Relaxed structures: Pmmn CuTe(001) on Fm-3m Co2FeGa(100)

5 cells of CuTe(001) on 4 of Co2FeGa(100), with [010] along [011]; the film is strained by +0.3% and +0.1% in the plane and −0.7% along its normal. The learned potential PET-MAD placed the film on the substrate, for up to three pairs of terminations. DFT then relaxed up to 6 Å on each side of the interface, with the rest of the substrate held and the rest of the film rigid, and the same atoms of each slab alone.

The interface (40 Co, 20 Cu, 20 Fe, 20 Ga and 20 Te atoms), relaxed in r2SCAN+rVV10:
120
Lattice="3.9973 0 0 0 15.989 0 0 0 40.32" pbc="T T F"
Ga 0 0 7.398
Fe 1.999 1.999 7.398
Ga 0 3.997 7.398
Fe 1.999 5.996 7.398
Ga 0 7.995 7.398
Fe 1.999 9.993 7.398
Ga 0 11.992 7.398
Fe 1.999 13.99 7.398
Co 1.999 0 8.811
Co 0 1.999 8.811
Co 1.999 3.997 8.811
Co 0 5.996 8.811
Co 1.999 7.995 8.811
Co 0 9.993 8.811
Co 1.999 11.992 8.811
Co 0 13.99 8.811
Fe 0 0 10.224
Ga 1.999 1.999 10.224
Fe 0 3.997 10.224
Ga 1.999 5.996 10.224
Fe 0 7.995 10.224
Ga 1.999 9.993 10.224
Fe 0 11.992 10.224
Ga 1.999 13.99 10.224
Co 1.999 0 11.638
Co 0 1.999 11.638
Co 1.999 3.997 11.638
Co 0 5.996 11.638
Co 1.999 7.995 11.638
Co 0 9.993 11.638
Co 1.999 11.992 11.638
Co 0 13.99 11.638
Ga 0 0 13.051
Fe 1.999 1.999 13.051
Ga 0 3.997 13.051
Fe 1.999 5.996 13.051
Ga 0 7.995 13.051
Fe 1.999 9.993 13.051
Ga 0 11.992 13.051
Fe 1.999 13.99 13.051
Co 1.999 0 14.464
Co 0 1.999 14.464
Co 1.999 3.997 14.464
Co 0 5.996 14.464
Co 1.999 7.995 14.464
Co 0 9.993 14.464
Co 1.999 11.992 14.464
Co 0 13.99 14.464
Ga 2.001 1.99 15.858
Fe 0.003 3.998 15.857
Ga 2 6.005 15.859
Fe 0.001 8.003 15.876
Ga 1.993 10 15.884
Fe 3.995 11.991 15.889
Ga 1.995 13.982 15.883
Fe 0.001 15.98 15.873
Co 2.005 3.998 17.243
Co 0.004 1.994 17.263
Co 0.004 6.001 17.266
Co 2.002 8 17.297
Co 3.986 9.985 17.322
Co 1.996 11.991 17.321
Co 3.989 13.998 17.32
Co 2.002 15.981 17.293
Fe 2.004 2.015 18.629
Fe 2.004 5.978 18.634
Ga 0.007 0.015 18.719
Ga 0.01 3.996 18.661
Ga 0.007 7.978 18.727
Fe 1.978 9.966 18.745
Ga 3.994 11.995 18.719
Fe 1.984 14.015 18.743
Co 2.012 3.992 19.97
Co 1.993 11.99 20.019
Co 2.008 0.144 20.057
Co 0.007 2.026 20.064
Co 0.007 5.963 20.066
Co 2.009 7.851 20.069
Co 3.961 10.051 20.257
Co 3.972 13.938 20.265
Te 2.002 2.221 21.677
Te 2.001 5.756 21.677
Te 2.229 8.991 22.221
Te 2.158 14.934 22.18
Te 1.91 11.946 22.453
Cu 0.03 2.38 23.468
Cu 0.045 5.588 23.48
Cu 0.163 8.784 23.911
Cu 0.115 15.099 23.884
Cu 2.008 3.991 23.989
Cu 2.135 0.768 24.198
Cu 2.153 7.135 24.239
Cu 3.975 11.975 24.152
Cu 2.031 10.405 24.634
Cu 2.021 13.527 24.623
Te 3.983 3.97 25.601
Te 0.15 0.9 25.795
Te 0.168 7.04 25.844
Te 0.034 10.224 26.145
Te 0.023 13.707 26.145
Te 2.075 2.373 29.094
Te 2.075 5.571 29.094
Te 2.075 8.769 29.094
Te 2.075 11.967 29.094
Te 2.075 15.164 29.094
Cu 0.08 2.382 30.741
Cu 0.08 5.58 30.741
Cu 0.08 8.777 30.741
Cu 0.08 11.975 30.741
Cu 0.08 15.173 30.741
Cu 2.073 0.775 31.262
Cu 2.073 3.973 31.262
Cu 2.073 7.171 31.262
Cu 2.073 10.368 31.262
Cu 2.073 13.566 31.262
Te 0.071 0.772 32.917
Te 0.071 3.97 32.917
Te 0.071 7.168 32.917
Te 0.071 10.366 32.917
Te 0.071 13.564 32.917

The strained slab of Pmmn CuTe(001) alone (20 Cu and 20 Te atoms), relaxed in r2SCAN+rVV10:
40
Lattice="3.9973 0 0 0 15.989 0 0 0 24" pbc="T T F"
Te 2.35 2.379 6.618
Te 2.35 5.577 6.618
Te 2.35 8.775 6.618
Te 2.35 11.973 6.618
Te 2.35 15.17 6.618
Cu 0.352 2.379 8.266
Cu 0.352 5.577 8.266
Cu 0.352 8.774 8.266
Cu 0.352 11.972 8.266
Cu 0.352 15.17 8.266
Cu 2.35 0.78 8.788
Cu 2.35 3.978 8.788
Cu 2.35 7.176 8.788
Cu 2.35 10.374 8.788
Cu 2.35 13.572 8.788
Te 0.352 0.78 10.428
Te 0.352 3.978 10.428
Te 0.352 7.176 10.428
Te 0.352 10.374 10.428
Te 0.352 13.571 10.428
Te 2.352 2.375 13.53
Te 2.352 5.573 13.53
Te 2.352 8.771 13.53
Te 2.352 11.968 13.53
Te 2.352 15.166 13.53
Cu 0.357 2.384 15.178
Cu 0.357 5.581 15.178
Cu 0.357 8.779 15.178
Cu 0.357 11.977 15.178
Cu 0.357 15.175 15.178
Cu 2.35 0.777 15.699
Cu 2.35 3.975 15.699
Cu 2.35 7.172 15.699
Cu 2.35 10.37 15.699
Cu 2.35 13.568 15.699
Te 0.348 0.774 17.354
Te 0.348 3.972 17.354
Te 0.348 7.17 17.354
Te 0.348 10.367 17.354
Te 0.348 13.565 17.354

The interface (40 Co, 20 Cu, 20 Fe, 20 Ga and 20 Te atoms), relaxed in r2SCAN+rVV10:
120
Lattice="3.9973 0 0 0 15.989 0 0 0 40.32" pbc="T T F"
Co 1.999 0 7.279
Co 0 1.999 7.279
Co 1.999 3.997 7.279
Co 0 5.996 7.279
Co 1.999 7.995 7.279
Co 0 9.993 7.279
Co 1.999 11.992 7.279
Co 0 13.99 7.279
Fe 0 0 8.693
Ga 1.999 1.999 8.693
Fe 0 3.997 8.693
Ga 1.999 5.996 8.693
Fe 0 7.995 8.693
Ga 1.999 9.993 8.693
Fe 0 11.992 8.693
Ga 1.999 13.99 8.693
Co 1.999 0 10.106
Co 0 1.999 10.106
Co 1.999 3.997 10.106
Co 0 5.996 10.106
Co 1.999 7.995 10.106
Co 0 9.993 10.106
Co 1.999 11.992 10.106
Co 0 13.99 10.106
Ga 0 0 11.519
Fe 1.999 1.999 11.519
Ga 0 3.997 11.519
Fe 1.999 5.996 11.519
Ga 0 7.995 11.519
Fe 1.999 9.993 11.519
Ga 0 11.992 11.519
Fe 1.999 13.99 11.519
Co 1.999 0 12.932
Co 0 1.999 12.932
Co 1.999 3.997 12.932
Co 0 5.996 12.932
Co 1.999 7.995 12.932
Co 0 9.993 12.932
Co 1.999 11.992 12.932
Co 0 13.99 12.932
Fe 0 0 14.345
Ga 1.999 1.999 14.345
Fe 0 3.997 14.345
Ga 1.999 5.996 14.345
Fe 0 7.995 14.345
Ga 1.999 9.993 14.345
Fe 0 11.992 14.345
Ga 1.999 13.99 14.345
Co 0 1.993 15.774
Co 1.999 3.993 15.784
Co 0 5.996 15.773
Co 1.999 7.999 15.784
Co 0 9.999 15.774
Co 1.998 11.995 15.784
Co 0 13.99 15.773
Co 1.998 15.986 15.784
Fe 1.999 5.996 17.148
Ga 0 -0.001 17.19
Fe 1.999 1.986 17.161
Ga 0 3.989 17.172
Ga 0 8.002 17.172
Fe 1.999 10.005 17.16
Ga 0 11.993 17.19
Fe 1.998 13.99 17.162
Co 0.001 1.993 18.64
Co 1.999 3.985 18.649
Co 0.001 5.996 18.621
Co 1.999 8.007 18.649
Co 0.001 9.999 18.64
Co 3.996 13.99 18.619
Co 1.998 11.998 18.684
Co 1.998 15.984 18.683
Ga 1.999 1.996 20.014
Fe 0.001 4.002 19.965
Ga 1.999 5.995 19.968
Fe 0.001 7.989 19.964
Ga 1.999 9.996 20.013
Ga 1.997 13.991 20.012
Fe 3.996 12.01 20.055
Fe 3.997 15.971 20.055
Te 3.988 13.988 22.302
Te 3.973 1.242 22.548
Te 3.976 10.746 22.547
Te 3.993 4.443 22.642
Te 3.992 7.558 22.643
Cu 1.983 13.971 24.129
Cu 1.979 1.085 24.22
Cu 1.98 10.915 24.22
Cu 1.993 4.412 24.311
Cu 1.991 7.591 24.31
Cu 3.98 12.482 24.698
Cu 3.979 15.478 24.682
Cu 3.988 2.775 24.778
Cu 3.988 9.231 24.786
Cu 3.99 6.001 24.892
Te 1.98 15.549 26.34
Te 1.989 2.721 26.363
Te 1.988 9.268 26.371
Te 1.982 12.426 26.356
Te 1.992 5.999 26.451
Te 3.986 1.199 29.548
Te 3.986 4.397 29.548
Te 3.986 7.595 29.548
Te 3.986 10.793 29.548
Te 3.986 13.99 29.548
Cu 1.99 1.208 31.195
Cu 1.99 4.406 31.195
Cu 1.99 7.604 31.195
Cu 1.99 10.801 31.195
Cu 1.99 13.999 31.195
Cu 3.983 2.799 31.716
Cu 3.983 5.997 31.716
Cu 3.983 9.194 31.716
Cu 3.983 12.392 31.716
Cu 3.983 15.59 31.716
Te 1.981 2.796 33.372
Te 1.981 5.994 33.372
Te 1.981 9.192 33.372
Te 1.981 12.389 33.372
Te 1.981 15.587 33.372
